Relaxed structures: P4/nmm NdOCl(001) on P42/mnm TiO2(100)

5 cells of NdOCl(001) on 6 of TiO2(100), with [2-10] along [001]; the film is strained by +1.8% and −1.6% in the plane and +0.1% along its normal. The learned potential PET-MAD placed the film on the substrate, for up to three pairs of terminations. DFT then relaxed up to 6 Å on each side of the interface, with the rest of the substrate held and the rest of the film rigid, and the same atoms of each slab alone.

The interface (30 Cl, 30 Nd, 126 O and 48 Ti atoms), relaxed in r2SCAN+rVV10:
234
Lattice="8.8722 0 0 0 9.175 0 0 0 53.76" pbc="T T F"
O 2.956 1.715 7.167
O 5.913 1.715 7.167
O 8.87 1.715 7.167
O 2.956 6.302 7.167
O 5.913 6.302 7.167
O 8.87 6.302 7.167
Ti 1.475 2.211 8.142
Ti 4.433 2.211 8.142
Ti 7.39 2.211 8.142
Ti 1.475 6.798 8.142
Ti 4.433 6.798 8.142
Ti 7.39 6.798 8.142
O 0.003 3.413 8.924
O 2.96 3.413 8.924
O 5.918 3.413 8.924
O 0.003 8 8.924
O 2.96 8 8.924
O 5.918 8 8.924
O 1.48 1.005 9.51
O 4.437 1.005 9.51
O 7.394 1.005 9.51
O 1.48 5.592 9.51
O 4.437 5.592 9.51
O 7.394 5.592 9.51
Ti 2.948 4.555 10.384
Ti 5.905 4.555 10.384
Ti 8.863 4.555 10.384
Ti 2.948 9.142 10.384
Ti 5.905 9.142 10.384
Ti 8.863 9.142 10.384
O 1.478 3.74 11.279
O 4.436 3.74 11.279
O 7.393 3.74 11.279
O 1.478 8.327 11.279
O 4.436 8.327 11.279
O 7.393 8.327 11.279
O 0.001 1.45 11.793
O 2.958 1.45 11.793
O 5.915 1.45 11.793
O 0.001 6.037 11.793
O 2.958 6.037 11.793
O 5.915 6.037 11.793
Ti 1.479 2.294 12.697
Ti 4.436 2.294 12.697
Ti 7.394 2.294 12.697
Ti 1.479 6.881 12.697
Ti 4.436 6.881 12.697
Ti 7.394 6.881 12.697
O 0 3.192 13.595
O 2.957 3.192 13.595
O 5.915 3.192 13.595
O 0 7.779 13.595
O 2.957 7.779 13.595
O 5.915 7.779 13.595
O 1.479 0.898 14.093
O 4.436 0.898 14.093
O 7.394 0.898 14.093
O 1.479 5.485 14.093
O 4.436 5.485 14.093
O 7.394 5.485 14.093
Ti 0 0 14.991
Ti 2.957 0 14.991
Ti 5.915 0 14.991
Ti 0 4.588 14.991
Ti 2.957 4.588 14.991
Ti 5.915 4.588 14.991
O 1.479 3.689 15.889
O 4.436 3.689 15.889
O 7.394 3.689 15.889
O 1.479 8.277 15.889
O 4.436 8.277 15.889
O 7.394 8.277 15.889
O 0 1.396 16.387
O 2.957 1.396 16.387
O 5.915 1.396 16.387
O 0 5.983 16.387
O 2.957 5.983 16.387
O 5.915 5.983 16.387
Ti 1.479 2.294 17.285
Ti 4.436 2.294 17.285
Ti 7.394 2.294 17.285
Ti 1.479 6.881 17.285
Ti 4.436 6.881 17.285
Ti 7.394 6.881 17.285
O 0 3.192 18.183
O 2.957 3.192 18.183
O 5.915 3.192 18.183
O 0 7.779 18.183
O 2.957 7.779 18.183
O 5.915 7.779 18.183
O 1.479 0.898 18.681
O 4.436 0.898 18.681
O 7.394 0.898 18.681
O 1.479 5.485 18.681
O 4.436 5.485 18.681
O 7.394 5.485 18.681
Ti 0 0 19.578
Ti 2.957 0 19.578
Ti 5.915 0 19.578
Ti 0 4.588 19.578
Ti 2.957 4.588 19.578
Ti 5.915 4.588 19.578
O 1.481 3.73 20.467
O 4.438 3.726 20.488
O 7.389 3.729 20.475
O 1.475 8.321 20.479
O 4.437 8.311 20.471
O 7.396 8.317 20.478
O 2.979 1.43 21.002
O 5.904 1.428 21.015
O 8.86 1.44 20.98
O -0.001 6.023 21
O 2.956 6.017 20.998
O 5.916 6.017 21
Ti 1.477 2.252 21.868
Ti 4.442 2.28 21.902
Ti 7.392 2.265 21.897
Ti 4.436 6.841 21.886
Ti 1.476 6.859 21.893
Ti 7.396 6.857 21.893
O 2.953 3.298 22.747
O 8.87 3.303 22.729
O 2.942 7.896 22.723
O 5.927 7.896 22.727
O 5.918 3.304 22.766
O 0.002 7.883 22.784
O 1.46 1.095 23.288
O 7.408 1.096 23.341
O 1.487 5.699 23.346
O 4.432 5.694 23.347
O 7.385 5.699 23.349
O 4.439 1.122 23.405
Ti 2.952 4.497 24.123
Ti 8.867 4.505 24.103
Ti 2.974 9.096 24.1
Ti 5.905 9.065 24.13
Ti 8.863 9.113 24.15
Ti 5.918 4.51 24.158
O 4.429 8.401 24.978
O 1.46 3.978 25.069
O 4.431 3.973 25.096
O 7.407 3.979 25.093
O 7.382 8.597 25.139
O 1.499 8.719 25.136
Cl 8.079 1.872 27.583
Cl 6.132 5.72 27.559
Cl 0.899 7.201 27.635
Cl 4.427 0.304 27.686
Cl 2.705 3.761 27.765
Nd 5.318 2.86 29.045
Nd 0.035 4.69 29.04
Nd 7.116 8.359 29.003
Nd 1.798 1.045 29.054
Nd 3.552 6.506 29.054
O 0.013 0.093 30.209
O 6.232 1.021 30.203
O 0.899 2.851 30.235
O 7.112 3.778 30.204
O 4.457 4.701 30.237
O 7.992 6.526 30.201
O 5.341 7.453 30.211
O 2.673 8.36 30.202
O 3.566 1.946 30.276
O 1.786 5.601 30.27
Nd 4.458 0.098 31.397
Nd 7.992 1.935 31.395
Nd 2.677 3.775 31.43
Nd 6.233 5.616 31.399
Nd 0.894 7.448 31.399
Cl 1.789 1.022 32.739
Cl 5.338 2.857 32.739
Cl 0.015 4.692 32.739
Cl 3.563 6.527 32.739
Cl 7.112 8.362 32.739
Cl 4.452 0.106 34.473
Cl 8.001 1.941 34.473
Cl 2.678 3.776 34.473
Cl 6.227 5.611 34.473
Cl 0.903 7.446 34.473
Nd 1.789 1.024 35.805
Nd 5.338 2.859 35.805
Nd 0.015 4.694 35.805
Nd 3.564 6.529 35.805
Nd 7.113 8.364 35.805
O 0.014 0.106 36.999
O 6.224 1.024 36.981
O 3.563 1.941 36.999
O 0.901 2.859 36.981
O 7.112 3.776 36.999
O 4.45 4.694 36.981
O 1.789 5.611 36.999
O 7.999 6.529 36.981
O 5.337 7.446 36.999
O 2.676 8.364 36.981
Nd 4.452 0.108 38.175
Nd 8 1.943 38.175
Nd 2.677 3.778 38.175
Nd 6.226 5.613 38.175
Nd 0.903 7.448 38.175
Cl 1.789 1.022 39.508
Cl 5.338 2.857 39.508
Cl 0.015 4.692 39.508
Cl 3.563 6.527 39.508
Cl 7.112 8.362 39.508
Cl 4.452 0.106 41.242
Cl 8.001 1.941 41.242
Cl 2.678 3.776 41.242
Cl 6.227 5.611 41.242
Cl 0.903 7.446 41.242
Nd 1.792 1.026 42.633
Nd 5.341 2.861 42.633
Nd 0.018 4.696 42.633
Nd 3.567 6.531 42.633
Nd 7.116 8.366 42.633
O 0.019 0.107 43.875
O 6.231 1.024 43.865
O 3.568 1.942 43.875
O 0.907 2.859 43.865
O 7.117 3.777 43.875
O 4.456 4.694 43.865
O 1.793 5.612 43.875
O 8.005 6.529 43.865
O 5.342 7.447 43.875
O 2.682 8.364 43.865
Nd 4.456 0.109 45.111
Nd 8.004 1.944 45.111
Nd 2.681 3.779 45.111
Nd 6.23 5.614 45.111
Nd 0.907 7.449 45.111
Cl 1.792 1.022 46.55
Cl 5.341 2.857 46.55
Cl 0.018 4.691 46.55
Cl 3.567 6.527 46.55
Cl 7.115 8.361 46.55

The strained slab of P4/nmm NdOCl(001) alone (30 Cl, 30 Nd and 30 O atoms), relaxed in r2SCAN+rVV10:
90
Lattice="8.8722 0 0 0 9.175 0 0 0 33.6" pbc="T T F"
Cl 4.439 0.12 7.424
Cl 7.988 1.955 7.424
Cl 2.665 3.79 7.424
Cl 6.214 5.625 7.424
Cl 0.89 7.46 7.424
Nd 1.778 1.04 8.844
Nd 5.327 2.875 8.844
Nd 0.004 4.71 8.844
Nd 3.553 6.545 8.844
Nd 7.101 8.38 8.844
O 0.004 0.122 10.036
O 6.214 1.039 10.019
O 3.553 1.957 10.036
O 0.891 2.874 10.019
O 7.101 3.792 10.036
O 4.44 4.709 10.019
O 1.778 5.627 10.036
O 7.989 6.544 10.019
O 5.327 7.462 10.036
O 2.665 8.379 10.019
Nd 4.44 0.122 11.211
Nd 7.989 1.957 11.211
Nd 2.665 3.792 11.211
Nd 6.214 5.627 11.211
Nd 0.891 7.462 11.211
Cl 1.778 1.039 12.549
Cl 5.327 2.874 12.549
Cl 0.003 4.709 12.549
Cl 3.552 6.544 12.549
Cl 7.101 8.379 12.549
Cl 4.441 0.123 14.283
Cl 7.99 1.958 14.283
Cl 2.667 3.793 14.283
Cl 6.215 5.628 14.283
Cl 0.892 7.463 14.283
Nd 1.778 1.041 15.615
Nd 5.327 2.876 15.615
Nd 0.004 4.711 15.615
Nd 3.552 6.546 15.615
Nd 7.101 8.381 15.615
O 0.003 0.122 16.809
O 6.213 1.04 16.791
O 3.552 1.957 16.809
O 0.89 2.875 16.791
O 7.101 3.792 16.809
O 4.439 4.71 16.791
O 1.777 5.628 16.809
O 7.988 6.545 16.791
O 5.326 7.463 16.809
O 2.664 8.38 16.791
Nd 4.44 0.124 17.985
Nd 7.989 1.959 17.985
Nd 2.666 3.794 17.985
Nd 6.215 5.629 17.985
Nd 0.891 7.464 17.985
Cl 1.778 1.039 19.318
Cl 5.327 2.874 19.318
Cl 0.003 4.709 19.318
Cl 3.552 6.544 19.318
Cl 7.101 8.379 19.318
Cl 4.441 0.123 21.052
Cl 7.99 1.958 21.052
Cl 2.667 3.793 21.052
Cl 6.215 5.628 21.052
Cl 0.892 7.463 21.052
Nd 1.781 1.042 22.442
Nd 5.33 2.877 22.442
Nd 0.007 4.713 22.442
Nd 3.556 6.548 22.442
Nd 7.104 8.383 22.442
O 0.008 0.124 23.685
O 6.219 1.041 23.675
O 3.557 1.959 23.685
O 0.896 2.876 23.675
O 7.105 3.794 23.685
O 4.445 4.711 23.675
O 1.782 5.629 23.685
O 7.994 6.546 23.675
O 5.331 7.464 23.685
O 2.67 8.381 23.675
Nd 4.444 0.126 24.921
Nd 7.993 1.961 24.921
Nd 2.67 3.796 24.921
Nd 6.219 5.631 24.921
Nd 0.895 7.466 24.921
Cl 1.781 1.038 26.359
Cl 5.33 2.873 26.359
Cl 0.006 4.708 26.359
Cl 3.555 6.543 26.359
Cl 7.104 8.378 26.359
